Relaxed structures from a DFT study of Cl on C's site next to interstitial F in SiC (P63mc)

They can include metastable forms and reference structures, such as a clean host or a free molecule. Learned potentials proposed many of the starting structures, and made any amorphous part.

A periodic cell (C199ClFSi200, charge +1, net moment 1 μB), relaxed in DD-r2SCAN (15.1% exact exchange):
401
Lattice="15.3472 0 0 -7.6736 13.2911 0 0 0 20.0951" pbc="T T T"
Si 9.209 0 0.001
Si 12.279 0 0
Si 7.675 2.66 0
Si 10.743 2.659 0
Si 9.208 5.319 0
Si 7.674 7.975 -0.001
Si -6.139 10.632 -0.002
Si 3.071 10.634 0
Si 6.14 10.632 0
C 6.141 0.001 1.88
C 9.211 0.002 1.884
C 12.281 0.002 1.884
C -1.535 2.658 1.869
C 1.539 2.656 1.87
C 4.613 2.661 1.868
C 7.678 2.66 1.882
C 10.746 2.66 1.883
C -3.073 5.32 1.874
C 0 5.323 1.87
C 3.075 5.32 1.871
C 6.142 5.319 1.88
C 9.209 5.319 1.883
C -4.604 7.976 1.882
C -1.539 7.982 1.869
C 1.542 7.983 1.867
C 4.607 7.977 1.88
C 7.675 7.976 1.883
C -6.138 10.633 1.883
C -3.07 10.634 1.879
C 0.001 10.636 1.879
C 3.073 10.637 1.882
C 6.141 10.633 1.884
C -7.672 13.287 1.875
C -4.601 13.285 1.871
Si -0.001 1.768 2.485
Si 3.086 1.766 2.48
Si 6.144 1.773 2.505
Si 9.211 1.774 2.51
Si 12.28 1.774 2.504
Si -1.539 4.432 2.485
Si 1.54 4.435 2.486
Si 4.608 4.431 2.501
Si 7.675 4.432 2.509
Si 10.743 4.433 2.507
Si -3.068 7.092 2.504
Si 0.002 7.108 2.478
Si 3.071 7.093 2.502
Si 6.14 7.09 2.51
Si 9.209 7.09 2.511
Si -4.603 9.748 2.509
Si 4.606 9.748 2.51
Si 7.675 9.747 2.511
Si -1.534 9.752 2.504
Si 1.538 9.753 2.504
Si -6.136 12.405 2.505
Si -3.066 12.404 2.504
Si 0.003 12.408 2.508
Si 3.072 12.408 2.51
Si 6.141 12.404 2.508
C -0.001 1.765 4.371
C 3.102 1.757 4.356
C 6.149 1.772 4.395
C 9.215 1.775 4.401
C 12.283 1.776 4.402
C -1.541 4.434 4.369
C 1.536 4.432 4.371
C 4.609 4.429 4.39
C 7.676 4.432 4.4
C 10.742 4.432 4.399
C -3.066 7.091 4.398
C 0.003 7.128 4.352
C 3.07 7.094 4.391
C 6.14 7.09 4.401
C 9.21 7.09 4.402
C -4.602 9.748 4.401
C 4.606 9.749 4.401
C 7.675 9.748 4.402
C -1.533 9.756 4.393
C 1.539 9.758 4.393
C -6.136 12.407 4.4
C -3.062 12.404 4.395
C 0.005 12.41 4.397
C 3.074 12.411 4.401
C 6.141 12.405 4.401
Si 1.567 2.628 4.923
Si -0.012 5.365 4.92
Si 6.145 0.002 5.016
Si 9.212 0.003 5.019
Si 12.281 0.002 5.019
Si -1.529 2.663 4.986
Si 4.617 2.657 5.007
Si 7.68 2.66 5.018
Si 10.746 2.662 5.019
Si 3.076 5.32 5.004
Si 6.141 5.317 5.018
Si 9.208 5.319 5.02
Si 12.275 5.318 5.01
Si -4.603 7.976 5.02
Si -1.532 7.989 5.008
Si 1.539 7.989 5.008
Si 4.604 7.977 5.019
Si 7.674 7.975 5.021
Si -6.137 10.632 5.019
Si -3.066 10.635 5.017
Si 0.003 10.64 5.014
Si 3.072 10.639 5.018
Si 6.14 10.631 5.02
Si -7.673 13.289 5.012
Si -4.592 13.287 5.007
C 1.584 2.575 6.77
C -0.049 5.41 6.762
C 6.145 0 6.903
C 9.212 0.004 6.906
C 12.285 0.011 6.909
C -1.493 2.683 6.914
C 4.619 2.653 6.897
C 7.683 2.658 6.904
C 10.756 2.659 6.909
C 3.087 5.324 6.884
C 6.144 5.316 6.905
C 9.209 5.317 6.907
C 12.269 5.315 6.905
C -4.602 7.976 6.907
C -1.536 7.994 6.896
C 1.539 7.994 6.893
C 4.605 7.98 6.906
C 7.675 7.975 6.906
C -6.137 10.632 6.906
C -3.066 10.636 6.902
C 0.002 10.643 6.898
C 3.073 10.643 6.903
C 6.139 10.633 6.908
C -4.591 13.281 6.899
C 7.67 13.285 6.912
Si 0.109 3.617 7.187
Si 1.545 0.866 7.49
Si 4.615 0.885 7.527
Si 7.677 0.887 7.533
Si 10.742 0.886 7.534
Si 13.819 0.89 7.532
Si 3.076 3.532 7.507
Si 6.147 3.544 7.528
Si 9.211 3.546 7.531
Si 12.287 3.548 7.531
Si -1.551 6.222 7.492
Si 1.532 6.219 7.51
Si 4.609 6.205 7.524
Si 7.674 6.203 7.533
Si 10.738 6.204 7.534
Si -3.069 8.869 7.533
Si 0.005 8.875 7.526
Si 3.071 8.871 7.533
Si 6.139 8.859 7.534
Si 9.209 8.859 7.533
Si -4.598 11.512 7.527
Si -1.531 11.521 7.531
Si 1.536 11.523 7.533
Si 4.606 11.52 7.531
Si 7.673 11.51 7.534
F 1.256 4.291 8.29
C 13.771 0.826 9.44
C 1.541 0.862 9.411
C 4.613 0.877 9.426
C 7.671 0.886 9.427
C 10.731 0.878 9.431
C 3.137 3.516 9.448
C 6.153 3.546 9.424
C 9.19 3.547 9.425
C 12.227 3.527 9.441
C -1.571 6.217 9.392
C 4.612 6.203 9.421
C 7.676 6.203 9.425
C 10.743 6.197 9.426
C 1.593 6.3 9.428
C -3.074 8.87 9.425
C -0.001 8.89 9.417
C 3.082 8.885 9.426
C 6.142 8.858 9.425
C 9.209 8.857 9.425
C -4.604 11.507 9.421
C -1.537 11.522 9.425
C 1.533 11.522 9.426
C 4.597 11.498 9.424
C 7.672 11.514 9.427
Cl -0.192 3.418 9.659
Si 6.143 5.32 10.047
Si 9.204 5.32 10.05
Si -4.602 7.975 10.047
Si 4.604 7.979 10.045
Si 7.674 7.972 10.047
Si -3.067 10.631 10.048
Si -0.004 10.645 10.048
Si 6.136 10.622 10.049
Si 9.208 10.623 10.048
Si -4.575 13.254 10.048
Si 4.664 2.64 10.069
Si 10.678 2.646 10.059
Si 7.67 2.655 10.051
Si 3.085 5.332 10.054
Si 12.269 5.319 10.057
Si -1.53 8.003 10.057
Si 1.543 8.04 10.076
Si 3.065 10.633 10.051
Si 4.558 13.23 10.059
Si -1.529 13.283 10.05
Si 1.521 13.284 10.053
Si 7.666 13.267 10.062
Si 13.449 2.431 10.233
Si 1.816 2.488 10.177
Si 0.01 5.9 10.257
C 4.615 2.649 11.95
C 10.724 2.649 11.946
C 7.668 2.656 11.935
C 3.068 5.317 11.935
C 6.137 5.314 11.931
C 9.205 5.313 11.933
C 12.274 5.313 11.935
C -1.554 7.987 11.945
C 4.604 7.973 11.93
C 7.672 7.972 11.931
C 10.738 7.972 11.931
C -3.074 10.634 11.932
C -0.004 10.634 11.936
C 3.065 10.634 11.936
C 6.135 10.628 11.933
C 9.206 10.629 11.931
C -4.603 13.285 11.934
C -1.536 13.289 11.936
C 1.526 13.288 11.939
C 4.586 13.277 11.946
C 7.668 13.282 11.937
C 1.547 2.636 11.972
C 13.749 2.615 12.02
C -0.006 5.31 11.994
C 1.547 7.999 11.959
Si -0.014 1.744 12.589
Si 3.101 1.749 12.604
Si 12.218 1.736 12.637
Si 6.146 1.765 12.576
Si 9.19 1.765 12.574
Si -1.557 4.428 12.586
Si 1.544 4.436 12.577
Si 4.608 4.43 12.568
Si 7.67 4.429 12.564
Si 10.732 4.427 12.569
Si -3.077 7.095 12.569
Si -0.004 7.124 12.574
Si 3.071 7.099 12.57
Si 6.137 7.088 12.56
Si 9.205 7.087 12.561
Si -4.605 9.743 12.562
Si 4.598 9.743 12.564
Si 7.671 9.742 12.562
Si -1.542 9.753 12.569
Si 1.534 9.758 12.579
Si -6.138 12.393 12.567
Si -3.066 12.398 12.567
Si -0.006 12.401 12.568
Si 3.053 12.393 12.575
Si 6.127 12.391 12.571
C 6.137 7.087 14.449
C -0.005 1.769 14.462
C 3.073 1.766 14.472
C 6.139 1.769 14.46
C 9.201 1.769 14.46
C 12.256 1.759 14.495
C -1.541 4.426 14.462
C 1.535 4.427 14.456
C 4.603 4.428 14.454
C 7.671 4.428 14.452
C 10.739 4.426 14.456
C -3.072 7.086 14.455
C -0.003 7.099 14.464
C 3.068 7.087 14.456
C 9.206 7.087 14.45
C -4.606 9.745 14.45
C -1.537 9.75 14.456
C 4.6 9.745 14.452
C 7.671 9.745 14.45
C 1.531 9.752 14.463
C -6.141 12.403 14.453
C -3.071 12.404 14.454
C -0.004 12.404 14.456
C 3.062 12.401 14.46
C 6.133 12.403 14.457
Si 1.534 2.657 15.083
Si 4.609 2.659 15.083
Si 7.67 2.658 15.081
Si 10.726 2.658 15.094
Si 13.803 2.654 15.087
Si -0.002 5.322 15.075
Si 3.071 5.317 15.078
Si 6.138 5.317 15.074
Si 9.204 5.316 15.075
Si 12.271 5.317 15.08
Si -1.538 7.978 15.079
Si 1.533 7.979 15.08
Si 4.603 7.973 15.075
Si 7.671 7.973 15.072
Si 10.74 7.973 15.074
Si -3.072 10.631 15.075
Si -0.003 10.634 15.081
Si 3.066 10.63 15.081
Si 6.135 10.627 15.076
Si 9.206 10.628 15.073
Si -4.604 13.282 15.083
Si -1.536 13.288 15.079
Si 1.528 13.288 15.082
Si 4.594 13.277 15.094
Si 7.67 13.283 15.08
C 6.138 -0.001 16.959
C 9.206 -0.001 16.961
C 1.533 2.657 16.958
C 4.605 2.658 16.96
C 7.672 2.659 16.96
C 10.736 2.659 16.968
C 13.809 2.656 16.962
C -0.001 5.317 16.955
C 3.069 5.316 16.956
C 6.138 5.317 16.955
C 9.206 5.316 16.957
C 12.274 5.316 16.958
C -1.538 7.976 16.958
C 1.535 7.976 16.959
C 4.604 7.974 16.956
C 7.672 7.974 16.955
C 10.74 7.974 16.955
C -3.072 10.633 16.956
C -0.002 10.634 16.96
C 3.069 10.632 16.961
C 6.137 10.631 16.957
C 9.207 10.631 16.954
C -4.606 13.288 16.959
C 4.601 13.285 16.968
C 7.672 13.288 16.958
Si 1.534 0.883 17.585
Si 4.604 0.885 17.586
Si 7.672 0.886 17.588
Si 10.74 0.884 17.592
Si 13.81 0.882 17.588
Si -0.002 3.545 17.584
Si 3.07 3.545 17.584
Si 6.14 3.546 17.586
Si 9.204 3.546 17.591
Si 12.274 3.545 17.588
Si -1.537 6.204 17.583
Si 1.534 6.204 17.583
Si 4.605 6.203 17.584
Si 7.672 6.203 17.585
Si 10.739 6.204 17.585
Si -3.073 8.861 17.584
Si -0.001 8.862 17.585
Si 3.071 8.861 17.586
Si 6.139 8.859 17.585
Si 9.206 8.859 17.584
Si -4.606 11.515 17.585
Si -1.537 11.518 17.587
Si 1.534 11.518 17.589
Si 4.604 11.514 17.592
Si 7.672 11.515 17.585
C 1.535 0.884 19.47
C 4.605 0.886 19.471
C 7.674 0.887 19.476
C 10.743 0.886 19.478
C 13.813 0.885 19.473
C 0 3.545 19.469
C 3.071 3.545 19.469
C 6.142 3.547 19.472
C 9.208 3.546 19.478
C 12.276 3.546 19.473
C -1.536 6.204 19.469
C 1.536 6.204 19.468
C 4.606 6.204 19.47
C 7.674 6.204 19.473
C 10.741 6.204 19.472
C -3.073 8.862 19.47
C 0 8.862 19.471
C 3.073 8.863 19.471
C 6.14 8.861 19.473
C 9.207 8.861 19.473
C -4.605 11.516 19.471
C -1.536 11.519 19.474
C 1.536 11.52 19.476
C 4.606 11.518 19.478
C 7.674 11.517 19.472
Si 6.139 0 20.093
Si -1.535 2.658 20.085
Si 1.536 2.658 20.084
Si 4.608 2.66 20.085
Si -3.072 5.32 20.088
Si 0 5.319 20.084
Si 3.072 5.319 20.086
Si 6.14 5.318 20.092
Si -4.605 7.976 20.093
Si -1.538 7.978 20.085
Si 1.538 7.979 20.085
Si 4.606 7.976 20.093
Si -3.07 10.633 20.092
Si 0 10.634 20.092
Si -7.673 13.288 20.089
Si -4.603 13.287 20.086

A periodic cell (C199ClFSi200), relaxed in DD-r2SCAN (15.1% exact exchange):
401
Lattice="15.3472 0 0 -7.6736 13.2911 0 0 0 20.0951" pbc="T T T"
Si 9.209 0 0.001
Si 12.279 0 0
Si 7.674 2.66 0
Si 10.743 2.659 -0.001
Si 9.208 5.319 0
Si 7.674 7.975 0
Si -6.139 10.631 -0.001
Si 3.071 10.633 0
Si 6.14 10.632 0.001
C 6.141 0.001 1.88
C 9.211 0.002 1.883
C 12.28 0.002 1.884
C -1.535 2.658 1.869
C 1.539 2.656 1.871
C 4.613 2.66 1.869
C 7.677 2.66 1.882
C 10.745 2.66 1.883
C -3.073 5.32 1.874
C 0 5.322 1.869
C 3.074 5.32 1.872
C 6.142 5.319 1.88
C 9.209 5.319 1.883
C -4.604 7.976 1.882
C -1.539 7.981 1.869
C 1.541 7.982 1.867
C 4.607 7.977 1.881
C 7.675 7.975 1.884
C -6.138 10.632 1.883
C -3.07 10.633 1.88
C 0.001 10.636 1.879
C 3.073 10.636 1.882
C 6.141 10.633 1.884
C -7.673 13.287 1.876
C -4.602 13.285 1.872
Si -0.002 1.768 2.488
Si 3.084 1.766 2.482
Si 6.144 1.773 2.506
Si 9.211 1.774 2.511
Si 12.28 1.774 2.505
Si -1.539 4.432 2.487
Si 1.539 4.434 2.488
Si 4.608 4.431 2.502
Si 7.675 4.432 2.51
Si 10.742 4.432 2.507
Si -3.068 7.092 2.506
Si 0.002 7.107 2.481
Si 3.071 7.092 2.503
Si 6.139 7.09 2.511
Si 9.209 7.09 2.512
Si -4.603 9.747 2.511
Si 4.605 9.747 2.511
Si 7.675 9.747 2.512
Si -1.534 9.751 2.505
Si 1.537 9.752 2.506
Si -6.137 12.404 2.506
Si -3.066 12.404 2.506
Si 0.002 12.407 2.508
Si 3.071 12.407 2.511
Si 6.14 12.404 2.509
C -0.002 1.764 4.372
C 3.1 1.757 4.358
C 6.148 1.772 4.395
C 9.214 1.775 4.401
C 12.282 1.775 4.402
C -1.542 4.432 4.369
C 1.535 4.431 4.372
C 4.609 4.428 4.389
C 7.676 4.432 4.4
C 10.741 4.431 4.396
C -3.067 7.091 4.397
C 0.003 7.126 4.354
C 3.07 7.093 4.391
C 6.139 7.09 4.402
C 9.21 7.09 4.403
C -4.602 9.748 4.401
C 4.605 9.749 4.401
C 7.675 9.747 4.403
C -1.533 9.755 4.393
C 1.539 9.757 4.393
C -6.136 12.406 4.4
C -3.063 12.403 4.396
C 0.004 12.411 4.395
C 3.074 12.41 4.401
C 6.14 12.404 4.401
Si 1.564 2.628 4.93
Si -0.013 5.363 4.929
Si 6.144 0.001 5.018
Si 9.211 0.003 5.021
Si 12.28 0.001 5.021
Si -1.529 2.663 4.991
Si 4.615 2.657 5.011
Si 7.679 2.66 5.02
Si 10.745 2.662 5.021
Si 3.076 5.319 5.007
Si 6.14 5.316 5.02
Si 9.208 5.318 5.022
Si 12.274 5.317 5.011
Si -4.601 7.976 5.025
Si -1.532 7.987 5.013
Si 1.538 7.987 5.014
Si 4.603 7.976 5.023
Si 7.674 7.974 5.024
Si -6.137 10.631 5.022
Si -3.065 10.633 5.021
Si 0.003 10.64 5.015
Si 3.071 10.637 5.021
Si 6.139 10.631 5.023
Si -4.593 13.287 5.01
Si 7.673 13.288 5.014
C 1.579 2.574 6.775
C -0.051 5.407 6.767
C 6.144 0.001 6.903
C 9.211 0.004 6.905
C 12.284 0.009 6.909
C -1.496 2.68 6.914
C 4.617 2.654 6.898
C 7.682 2.658 6.904
C 10.755 2.658 6.909
C 3.089 5.323 6.88
C 6.144 5.315 6.905
C 9.209 5.316 6.907
C 12.267 5.313 6.899
C -4.6 7.975 6.909
C -1.535 7.992 6.896
C 1.538 7.993 6.894
C 4.604 7.98 6.907
C 7.675 7.974 6.908
C -6.137 10.631 6.907
C -3.065 10.634 6.904
C 0.002 10.645 6.894
C 3.071 10.642 6.904
C 6.139 10.632 6.908
C -4.591 13.28 6.9
C 7.67 13.283 6.911
Si 0.105 3.617 7.21
Si 1.544 0.864 7.494
Si 4.614 0.886 7.53
Si 7.676 0.887 7.535
Si 10.742 0.886 7.536
Si 13.818 0.889 7.534
Si 3.072 3.535 7.513
Si 6.145 3.543 7.531
Si 9.211 3.546 7.534
Si 12.286 3.549 7.534
Si -1.553 6.219 7.503
Si 1.533 6.216 7.522
Si 4.607 6.205 7.527
Si 7.675 6.202 7.535
Si 10.74 6.203 7.536
Si -3.063 8.866 7.546
Si 0.005 8.878 7.531
Si 3.067 8.869 7.544
Si 6.138 8.858 7.537
Si 9.211 8.857 7.537
Si -4.596 11.51 7.531
Si -1.531 11.521 7.534
Si 1.535 11.522 7.535
Si 4.604 11.518 7.535
Si 7.673 11.509 7.536
F 1.268 4.294 8.29
C 13.771 0.82 9.438
C 1.542 0.858 9.412
C 4.613 0.878 9.428
C 7.671 0.887 9.427
C 10.73 0.877 9.432
C 6.154 3.546 9.425
C 9.191 3.546 9.426
C 12.227 3.525 9.441
C -1.581 6.205 9.383
C 4.615 6.203 9.422
C 7.677 6.202 9.426
C 10.743 6.196 9.427
C 1.612 6.298 9.421
C -3.061 8.866 9.432
C 0.002 8.911 9.408
C 3.076 8.885 9.432
C 6.142 8.857 9.426
C 9.211 8.855 9.426
C -4.602 11.506 9.423
C -1.538 11.525 9.425
C 1.535 11.526 9.427
C 4.596 11.497 9.425
C 7.673 11.512 9.427
C 3.139 3.515 9.45
Cl -0.189 3.42 9.66
Si 6.142 5.321 10.047
Si -4.591 7.975 10.047
Si 4.597 7.98 10.046
Si 7.675 7.972 10.047
Si -3.064 10.623 10.049
Si -0.004 10.647 10.047
Si 6.135 10.621 10.049
Si 9.211 10.622 10.048
Si -4.576 13.255 10.049
Si 4.661 2.641 10.071
Si 10.684 2.646 10.061
Si 7.671 2.656 10.051
Si -3.07 5.32 10.054
Si 3.08 5.336 10.053
Si 9.207 5.32 10.05
Si -1.487 7.976 10.081
Si 1.513 8.022 10.093
Si 3.063 10.628 10.051
Si 4.559 13.231 10.059
Si -1.53 13.283 10.051
Si 1.522 13.284 10.054
Si 7.666 13.267 10.061
Si 13.453 2.429 10.229
Si 1.814 2.488 10.177
Si 0.013 6.006 10.3
C 6.137 0 11.937
C 10.723 2.65 11.947
C 7.669 2.656 11.936
C 3.067 5.317 11.936
C 6.138 5.314 11.932
C 9.205 5.313 11.934
C 12.277 5.313 11.936
C 4.607 7.973 11.931
C 7.672 7.972 11.931
C 10.735 7.971 11.932
C -3.075 10.64 11.934
C -0.004 10.636 11.938
C 3.067 10.639 11.938
C 6.135 10.628 11.933
C 9.207 10.629 11.932
C -4.602 13.284 11.935
C 1.526 13.29 11.94
C 4.586 13.276 11.946
C 7.668 13.282 11.937
C 1.551 2.632 11.973
C 13.747 2.611 12.017
C 4.617 2.65 11.952
C -0.006 5.281 12
C -1.577 8.005 11.964
C 1.568 8.015 11.973
Si -0.005 7.122 12.506
Si -0.014 1.75 12.585
Si 3.101 1.749 12.599
Si 12.219 1.736 12.63
Si 6.145 1.766 12.576
Si 9.191 1.767 12.574
Si -1.546 4.424 12.582
Si 1.534 4.432 12.574
Si 4.605 4.431 12.566
Si 7.671 4.429 12.563
Si 10.736 4.429 12.567
Si -3.076 7.099 12.571
Si 3.07 7.103 12.571
Si 6.137 7.088 12.558
Si 9.205 7.088 12.559
Si -4.601 9.742 12.56
Si 4.595 9.742 12.562
Si 7.671 9.742 12.56
Si -1.547 9.754 12.574
Si 1.539 9.759 12.582
Si -6.137 12.394 12.565
Si -3.067 12.399 12.565
Si -0.006 12.4 12.567
Si 3.054 12.394 12.573
Si 6.127 12.392 12.569
C -0.002 7.101 14.444
C 6.137 7.088 14.45
C -0.004 1.769 14.461
C 3.073 1.766 14.471
C 6.139 1.77 14.461
C 9.201 1.77 14.461
C 12.256 1.759 14.492
C -1.543 4.425 14.463
C 1.537 4.426 14.458
C 4.604 4.428 14.454
C 7.671 4.429 14.453
C 10.739 4.426 14.456
C -3.074 7.084 14.459
C 3.069 7.086 14.459
C 9.206 7.087 14.45
C -4.605 9.745 14.451
C 4.6 9.746 14.453
C 7.671 9.745 14.45
C -1.536 9.755 14.461
C 1.531 9.757 14.467
C -6.141 12.403 14.453
C -3.072 12.405 14.454
C -0.004 12.407 14.457
C 3.063 12.402 14.461
C 6.133 12.403 14.457
Si 1.534 2.66 15.079
Si 4.609 2.659 15.081
Si 7.67 2.659 15.079
Si 10.728 2.658 15.09
Si 13.804 2.657 15.083
Si -0.002 5.33 15.061
Si 3.07 5.317 15.076
Si 6.138 5.317 15.072
Si 9.205 5.316 15.073
Si 12.272 5.316 15.078
Si -1.53 7.975 15.067
Si 1.526 7.976 15.068
Si 4.601 7.973 15.073
Si 7.671 7.972 15.071
Si 10.742 7.972 15.072
Si -3.07 10.631 15.075
Si -0.003 10.636 15.081
Si 3.065 10.631 15.08
Si 6.135 10.628 15.074
Si 9.207 10.628 15.071
Si -4.604 13.283 15.081
Si -1.536 13.289 15.078
Si 1.529 13.289 15.08
Si 4.594 13.279 15.092
Si 7.67 13.285 15.078
C 6.137 -0.001 16.96
C 9.206 0 16.962
C 1.533 2.656 16.958
C 4.605 2.658 16.96
C 7.672 2.659 16.961
C 10.737 2.659 16.967
C 13.809 2.656 16.961
C -0.001 5.318 16.95
C 3.07 5.316 16.958
C 6.138 5.317 16.955
C 9.206 5.316 16.957
C 12.274 5.316 16.96
C -1.538 7.976 16.955
C 1.535 7.976 16.956
C 4.605 7.975 16.956
C 7.672 7.974 16.955
C 10.74 7.975 16.956
C -3.072 10.633 16.957
C -0.002 10.635 16.963
C 3.07 10.633 16.962
C 6.137 10.631 16.957
C 9.207 10.631 16.955
C -4.606 13.288 16.96
C 4.602 13.285 16.968
C 7.672 13.288 16.958
Si 1.533 0.884 17.584
Si 4.604 0.885 17.585
Si 7.672 0.886 17.587
Si 10.74 0.885 17.591
Si 13.811 0.883 17.587
Si -0.002 3.548 17.58
Si 3.069 3.546 17.583
Si 6.139 3.546 17.585
Si 9.205 3.547 17.59
Si 12.274 3.545 17.587
Si -1.536 6.205 17.579
Si 1.533 6.205 17.579
Si 4.604 6.204 17.583
Si 7.672 6.203 17.584
Si 10.74 6.204 17.584
Si -3.071 8.86 17.581
Si -0.001 8.86 17.582
Si 3.069 8.86 17.583
Si 6.138 8.859 17.584
Si 9.207 8.859 17.583
Si -4.606 11.515 17.585
Si -1.537 11.518 17.587
Si 1.534 11.518 17.588
Si 4.604 11.515 17.591
Si 7.672 11.515 17.584
C 1.534 0.884 19.47
C 4.604 0.886 19.471
C 7.674 0.887 19.476
C 10.743 0.886 19.478
C 13.813 0.884 19.473
C 0 3.545 19.468
C 3.071 3.545 19.47
C 6.142 3.547 19.472
C 9.208 3.546 19.477
C 12.276 3.545 19.473
C -1.536 6.204 19.468
C 1.536 6.204 19.467
C 4.606 6.204 19.471
C 7.674 6.204 19.473
C 10.74 6.204 19.472
C -3.073 8.862 19.47
C 0 8.862 19.47
C 3.073 8.863 19.471
C 6.14 8.861 19.474
C 9.207 8.861 19.473
C -4.606 11.516 19.471
C -1.536 11.519 19.475
C 1.536 11.52 19.476
C 4.606 11.518 19.478
C 7.674 11.517 19.472
Si 6.139 0 20.093
Si -1.535 2.658 20.085
Si 1.535 2.658 20.084
Si 4.608 2.66 20.086
Si -3.071 5.32 20.087
Si 0 5.32 20.083
Si 3.071 5.319 20.086
Si 6.14 5.319 20.093
Si -4.605 7.976 20.093
Si -1.538 7.978 20.085
Si 1.537 7.978 20.084
Si 4.605 7.976 20.093
Si -3.071 10.632 20.092
Si 0 10.633 20.092
Si -7.673 13.288 20.089
Si -4.604 13.287 20.087
